Relaxed structures from a DFT study of Bi on Ir's site at the 1/2⟨110⟩ edge dislocation in Ir (Fm-3m)

They can include metastable forms and reference structures, such as a clean host or a free molecule. Learned potentials proposed many of the starting structures, and made any amorphous part.

The defect in the perfect supercell (BiIr287), relaxed in PBEsol with the first 48 atoms held:
288
Lattice="21.6691 0 0 10.8345 19.9043 0 0 0 9.383" pbc="T T T"
Ir 5.417 6.635 0
Ir 8.126 6.635 0
Ir 10.835 6.635 0
Ir 13.543 6.635 0
Ir 9.48 2.212 0.782
Ir 17.606 8.846 0.782
Ir 20.315 8.846 0.782
Ir 23.023 8.846 0.782
Ir 20.315 15.481 0.782
Ir 8.126 4.423 1.564
Ir 10.835 4.423 1.564
Ir 18.96 11.058 1.564
Ir 21.669 11.058 1.564
Ir 9.48 0 2.346
Ir 6.772 6.635 2.346
Ir 9.48 6.635 2.346
Ir 12.189 6.635 2.346
Ir 20.315 13.27 2.346
Ir 16.252 8.846 3.128
Ir 18.96 8.846 3.128
Ir 21.669 8.846 3.128
Ir 24.378 8.846 3.128
Ir 9.48 4.423 3.91
Ir 20.315 11.058 3.91
Ir 5.417 6.635 4.692
Ir 8.126 6.635 4.692
Ir 10.835 6.635 4.692
Ir 13.543 6.635 4.692
Ir 9.48 2.212 5.473
Ir 17.606 8.846 5.473
Ir 20.315 8.846 5.473
Ir 23.023 8.846 5.473
Ir 20.315 15.481 5.473
Ir 8.126 4.423 6.255
Ir 10.835 4.423 6.255
Ir 18.96 11.058 6.255
Ir 21.669 11.058 6.255
Ir 9.48 0 7.037
Ir 6.772 6.635 7.037
Ir 9.48 6.635 7.037
Ir 12.189 6.635 7.037
Ir 20.315 13.27 7.037
Ir 16.252 8.846 7.819
Ir 18.96 8.846 7.819
Ir 21.669 8.846 7.819
Ir 24.378 8.846 7.819
Ir 9.48 4.423 8.601
Ir 20.315 11.058 8.601
Ir 2.723 0.007 0.001
Ir 5.425 0.004 0.001
Ir 8.13 0 0
Ir 10.831 0 -0.001
Ir 13.535 0.005 0.002
Ir 16.236 0.007 0.001
Ir 0.039 0.063 0.019
Ir 18.922 0.061 0.018
Ir 16.25 6.638 0
Ir 21.669 6.638 -0.001
Ir 24.38 6.638 0
Ir 8.121 13.255 0.003
Ir 10.838 13.255 0.003
Ir 13.547 13.266 0.001
Ir 16.255 13.268 0
Ir 21.668 13.269 0
Ir 24.375 13.267 0
Ir 27.082 13.265 0.001
Ir 1.37 2.239 0.788
Ir 4.071 2.216 0.783
Ir 6.774 2.213 0.783
Ir 12.186 2.213 0.783
Ir 14.89 2.216 0.783
Ir 17.59 2.237 0.788
Ir 20.315 2.227 0.783
Ir 6.771 8.844 0.783
Ir 9.48 8.843 0.783
Ir 12.19 8.845 0.784
Ir 14.898 8.845 0.783
Ir 25.732 8.846 0.783
Ir 9.479 15.419 0.825
Ir 12.19 15.48 0.779
Ir 14.904 15.48 0.78
Ir 17.61 15.48 0.781
Ir 23.02 15.479 0.782
Ir 25.726 15.479 0.78
Ir 28.44 15.479 0.78
Ir 2.71 4.425 1.563
Ir 5.42 4.427 1.565
Ir 13.541 4.427 1.565
Ir 16.25 4.424 1.563
Ir 18.96 4.433 1.562
Ir 21.669 4.434 1.562
Ir 8.124 11.05 1.566
Ir 10.837 11.05 1.566
Ir 13.546 11.056 1.564
Ir 16.253 11.056 1.563
Ir 24.377 11.056 1.564
Ir 27.085 11.056 1.564
Ir 10.872 17.694 1.618
Ir 13.555 17.693 1.572
Ir 16.262 17.692 1.566
Ir 18.964 17.692 1.564
Ir 21.665 17.693 1.563
Ir 24.367 17.692 1.567
Ir 27.073 17.694 1.573
Ir 29.756 17.692 1.622
Ir 1.366 0.01 2.348
Ir 4.071 0.003 2.346
Ir 6.775 0.001 2.345
Ir 12.184 0.001 2.346
Ir 14.89 0.004 2.346
Ir 17.594 0.011 2.348
Ir 20.314 0.001 2.338
Ir 4.064 6.636 2.346
Ir 14.897 6.635 2.346
Ir 17.604 6.639 2.345
Ir 20.315 6.637 2.346
Ir 23.026 6.638 2.345
Ir 12.192 13.266 2.347
Ir 14.901 13.267 2.345
Ir 17.608 13.269 2.345
Ir 23.022 13.268 2.345
Ir 25.729 13.267 2.346
Ir 28.438 13.265 2.348
Ir 9.48 13.244 2.362
Ir 2.715 2.216 3.131
Ir 5.42 2.214 3.128
Ir 8.127 2.212 3.128
Ir 10.834 2.212 3.128
Ir 13.539 2.213 3.129
Ir 16.245 2.216 3.131
Ir 18.957 2.219 3.122
Ir 21.673 2.219 3.123
Ir 5.418 8.847 3.129
Ir 8.126 8.842 3.13
Ir 10.834 8.842 3.13
Ir 13.542 8.847 3.129
Ir 10.84 15.474 3.137
Ir 13.552 15.476 3.125
Ir 16.256 15.479 3.126
Ir 18.962 15.481 3.127
Ir 21.668 15.481 3.127
Ir 24.373 15.479 3.127
Ir 27.078 15.476 3.126
Ir 29.791 15.473 3.137
Ir 4.066 4.427 3.91
Ir 6.772 4.424 3.91
Ir 12.188 4.424 3.91
Ir 14.894 4.426 3.91
Ir 17.604 4.428 3.909
Ir 20.315 4.425 3.909
Ir 23.026 4.428 3.909
Ir 6.769 11.053 3.91
Ir 9.48 11.056 3.91
Ir 12.191 11.053 3.91
Ir 14.901 11.055 3.909
Ir 17.607 11.058 3.909
Ir 23.023 11.058 3.909
Ir 25.729 11.054 3.909
Ir 12.224 17.692 3.909
Ir 14.913 17.693 3.909
Ir 17.611 17.693 3.909
Ir 20.315 17.693 3.91
Ir 23.019 17.693 3.91
Ir 25.717 17.692 3.909
Ir 28.406 17.693 3.91
Ir 31.149 17.693 3.909
Ir 0.005 0.008 4.681
Ir 2.717 0.005 4.692
Ir 5.422 0.002 4.692
Ir 8.127 0.001 4.691
Ir 10.833 0.001 4.692
Ir 13.539 0.002 4.693
Ir 16.243 0.006 4.694
Ir 18.955 0.007 4.682
Ir 16.253 6.634 4.691
Ir 18.961 6.638 4.689
Ir 21.669 6.639 4.689
Ir 24.377 6.634 4.69
Ir 8.122 13.262 4.696
Ir 10.838 13.263 4.697
Ir 13.55 13.265 4.688
Ir 16.256 13.268 4.69
Ir 18.962 13.269 4.691
Ir 21.668 13.269 4.691
Ir 24.375 13.267 4.691
Ir 27.08 13.265 4.688
Ir 1.357 2.216 5.471
Ir 4.066 2.214 5.473
Ir 6.773 2.213 5.474
Ir 12.187 2.212 5.474
Ir 14.894 2.214 5.474
Ir 17.603 2.215 5.472
Ir 20.315 2.237 5.457
Ir 6.769 8.843 5.474
Ir 9.48 8.844 5.473
Ir 12.191 8.843 5.474
Ir 14.898 8.846 5.473
Ir 25.731 8.846 5.473
Ir 9.481 15.48 5.48
Ir 12.201 15.47 5.471
Ir 14.905 15.477 5.473
Ir 17.611 15.48 5.473
Ir 23.02 15.48 5.473
Ir 25.725 15.478 5.473
Ir 28.429 15.471 5.471
Ir 10.874 17.693 6.197
Ir 13.557 17.692 6.246
Ir 27.075 17.692 6.247
Ir 29.758 17.692 6.201
Ir 2.711 4.425 6.255
Ir 5.418 4.425 6.255
Ir 13.542 4.425 6.256
Ir 16.25 4.425 6.255
Ir 18.958 4.431 6.253
Ir 21.671 4.431 6.253
Ir 8.126 11.047 6.256
Ir 10.835 11.048 6.257
Ir 13.545 11.057 6.256
Ir 16.255 11.054 6.255
Ir 24.375 11.054 6.254
Ir 27.085 11.056 6.256
Ir 16.263 17.693 6.251
Ir 18.965 17.692 6.256
Ir 21.666 17.693 6.255
Ir 24.367 17.693 6.253
Ir 1.355 0.002 7.039
Ir 4.069 0.002 7.039
Ir 6.775 0.002 7.037
Ir 12.185 0.001 7.038
Ir 14.891 0.001 7.039
Ir 17.605 0.001 7.04
Ir 20.316 0.062 6.994
Ir 4.063 6.635 7.036
Ir 14.897 6.636 7.037
Ir 17.605 6.636 7.035
Ir 20.315 6.638 7.036
Ir 23.024 6.637 7.036
Ir 12.206 13.244 7.03
Ir 28.425 13.242 7.031
Ir 9.48 13.254 7.036
Ir 14.905 13.265 7.036
Ir 17.609 13.268 7.036
Ir 23.021 13.268 7.036
Ir 25.724 13.265 7.036
Ir 2.713 2.216 7.818
Ir 5.42 2.214 7.819
Ir 8.127 2.212 7.819
Ir 10.833 2.212 7.82
Ir 13.541 2.213 7.819
Ir 16.248 2.216 7.819
Ir 18.957 2.225 7.816
Ir 21.674 2.227 7.816
Ir 5.415 8.843 7.819
Ir 8.126 8.843 7.82
Ir 10.835 8.843 7.82
Ir 13.545 8.843 7.819
Ir 10.873 15.42 7.8
Ir 29.756 15.418 7.8
Ir 13.559 15.474 7.818
Ir 16.26 15.476 7.817
Ir 18.964 15.481 7.82
Ir 21.666 15.481 7.819
Ir 24.37 15.477 7.818
Ir 27.072 15.474 7.818
Ir 4.066 4.426 8.601
Ir 6.773 4.424 8.601
Ir 12.188 4.424 8.601
Ir 14.896 4.426 8.601
Ir 17.604 4.431 8.598
Ir 20.315 4.428 8.599
Ir 23.026 4.432 8.599
Ir 6.769 11.049 8.603
Ir 12.191 11.05 8.604
Ir 9.48 11.053 8.603
Ir 14.899 11.055 8.602
Ir 17.608 11.057 8.601
Ir 23.022 11.057 8.601
Ir 25.729 11.055 8.602
Ir 12.27 17.693 8.6
Ir 14.93 17.693 8.599
Ir 17.605 17.693 8.6
Ir 20.315 17.693 8.601
Ir 23.025 17.693 8.602
Ir 25.7 17.692 8.603
Ir 28.36 17.692 8.602
Bi 31.15 17.693 8.601
Ir 18.96 6.638 9.382
Ir 18.962 13.269 9.382
